Relaxed crystal structures

Rh2Pd3 (R-3m), relaxed in PBEsol:
{"group": "R-3m", "cell": {"a": 2.716, "c": 33.155}, "sites": [["Rh", "6c", 0, 0, 0.1983], ["Pd", "3a", 0, 0, 0], ["Pd", "6c", 0, 0, 0.4017]]}

Ca2NiPd2 (Cmce), relaxed in r2SCAN:
{"group": "Cmce", "cell": {"a": 5.505, "b": 9.571, "c": 7.619}, "sites": [["Ni", "4a", 0, 0, 0], ["Pd", "8e", 0.25, 0.0908, 0.25], ["Ca", "8f", 0, 0.3402, 0.0973]]}

NbPd6Au (P4/mmm), relaxed in r2SCAN:
{"group": "P4/mmm", "cell": {"a": 3.944, "c": 7.938}, "sites": [["Nb", "1a", 0, 0, 0], ["Pd", "1c", 0.5, 0.5, 0], ["Pd", "1d", 0.5, 0.5, 0.5], ["Pd", "4i", 0, 0.5, 0.2391], ["Au", "1b", 0, 0, 0.5]]}
